Relaxed surfaces of OCa4As2 (I4/mmm)

Miller indices refer to the conventional cell with roughly a = 4.5 Å, c = 15.4 Å. A slab's termination, or an adsorbate's site, needn't be the most stable one. Unless it was free, the lattice is the bulk crystal's, which may come from another functional.

A (001) slab (4 As, 8 Ca and 2 O atoms), relaxed in r2SCAN+rVV10:
14
Lattice="4.519 0 0 0 4.519 0 0 0 27.9384" pbc="T T F"
Ca 0 0 7.595
As 2.259 2.259 7.994
O 0 0 10.049
Ca 2.259 0 10.108
Ca 0 2.259 10.108
As 2.259 2.259 12.234
Ca 0 0 12.769
Ca 2.259 2.259 15.17
As 0 0 15.704
Ca 2.259 0 17.83
Ca 0 2.259 17.83
O 2.259 2.259 17.89
As 0 0 19.945
Ca 2.259 2.259 20.343

A (110) slab (8 As, 16 Ca and 4 O atoms), relaxed in r2SCAN+rVV10:
28
Lattice="6.3908 0 0 -3.1954 7.6677 0 0 0 27.8016" pbc="T T F"
Ca 1.937 0 7.795
O 0.145 0 9.05
As 3.078 2.19 9.21
As -0.117 5.478 9.21
Ca -0.047 2.588 9.337
Ca 3.149 5.08 9.337
Ca 4.661 0 10.404
Ca 1.488 0 10.872
O 3.221 0 12.287
As -0.023 2.112 12.329
Ca 3.199 2.594 12.324
Ca 0.003 5.073 12.324
As 3.172 5.556 12.329
Ca 4.894 0 13.773
Ca 1.698 0 14.029
O 0.026 0 15.515
As 3.172 2.112 15.473
Ca 0.003 2.594 15.478
Ca 3.199 5.073 15.478
As -0.023 5.556 15.473
Ca 4.683 0 16.93
Ca 1.465 0 17.398
Ca 3.149 2.588 18.464
Ca -0.047 5.08 18.464
As -0.117 2.19 18.592
As 3.078 5.478 18.592
O 3.341 0 18.752
Ca 5.132 0 20.007

A (101) slab (8 As, 16 Ca and 4 O atoms), relaxed in r2SCAN+rVV10 with the first 14 atoms held:
28
Lattice="4.519 0 0 -2.2595 7.9937 0 0 0 31.6167" pbc="T T F"
Ca 0 6.716 11.845
O 2.259 6.716 11.845
Ca 0 1.241 12.587
As 0 4.062 13.418
Ca 2.259 6.078 14.012
As 2.259 0.1 14.606
Ca 2.259 2.921 15.437
Ca 0 5.439 16.179
O 2.259 5.439 16.179
Ca 2.259 7.957 16.921
As 0 2.784 17.753
Ca 2.259 4.8 18.347
As 0 6.817 18.941
Ca 2.259 1.643 19.772
Ca 0 7.903 7.508
O 0 0.461 7.618
Ca 0 2.431 8.711
As 0 5.324 9.157
Ca 2.259 7.187 9.576
As 2.259 1.367 10.31
Ca 2.259 4.239 11.153
Ca 0 4.105 20.534
O 2.259 4.076 20.543
Ca 2.259 6.643 21.147
As 0 1.525 22.191
Ca 2.259 3.768 22.866
As 0 5.602 23.014
Ca 2.259 0.258 23.536

A (103) slab (16 As, 32 Ca and 8 O atoms), relaxed in r2SCAN+rVV10:
56
Lattice="9.0379 0 0 -2.2595 10.2343 0 0 0 28.5627" pbc="T T F"
Ca 0.016 1.666 7.624
Ca 4.521 4.562 8.133
Ca 0.015 4.974 8.106
As 2.151 3.083 8.78
As 6.904 3.09 8.755
Ca 6.638 0.009 9.118
O -0.009 0.223 9.175
Ca 0.132 10.227 9.181
O 4.525 0.176 9.505
As 4.509 6.991 9.57
As 0.01 7.169 9.654
Ca 6.739 8.647 10.651
Ca 2.3 8.596 10.776
Ca 0 1.842 11.03
Ca 4.516 1.809 11.029
Ca 2.253 5.232 10.993
Ca 6.789 5.27 10.973
As 2.229 0.094 12.276
As 6.808 0.072 12.257
O 6.776 7.244 12.547
O 2.262 7.245 12.627
Ca -0.007 7.308 12.594
Ca 4.528 7.253 12.591
As 4.518 4.148 12.896
As 0.001 4.152 12.897
Ca 6.773 9.244 14.229
Ca 2.265 2.246 14.333
Ca 6.772 2.278 14.291
Ca 2.244 5.736 14.295
Ca 6.794 5.754 14.268
Ca 2.266 9.211 14.272
As -0.001 7.337 15.666
As 4.52 7.341 15.667
O 6.776 4.244 15.936
Ca 0.007 4.181 15.969
O 2.261 4.246 16.015
Ca 4.51 4.237 15.972
As 0.03 1.162 16.287
As 4.49 1.183 16.306
Ca 0 9.648 17.533
Ca 4.522 9.68 17.533
Ca 2.249 6.22 17.589
Ca 6.784 6.258 17.569
Ca 6.738 2.893 17.786
Ca 2.299 2.842 17.911
As -0.01 4.321 18.909
As 4.529 4.498 18.993
O 6.772 1.079 19.058
O 2.268 1.032 19.388
Ca 4.659 1.246 19.444
Ca -0.132 1.263 19.382
As 2.134 8.4 19.807
As 6.887 8.407 19.782
Ca 4.517 6.928 20.43
Ca -0.015 6.516 20.456
Ca -0.016 9.823 20.939
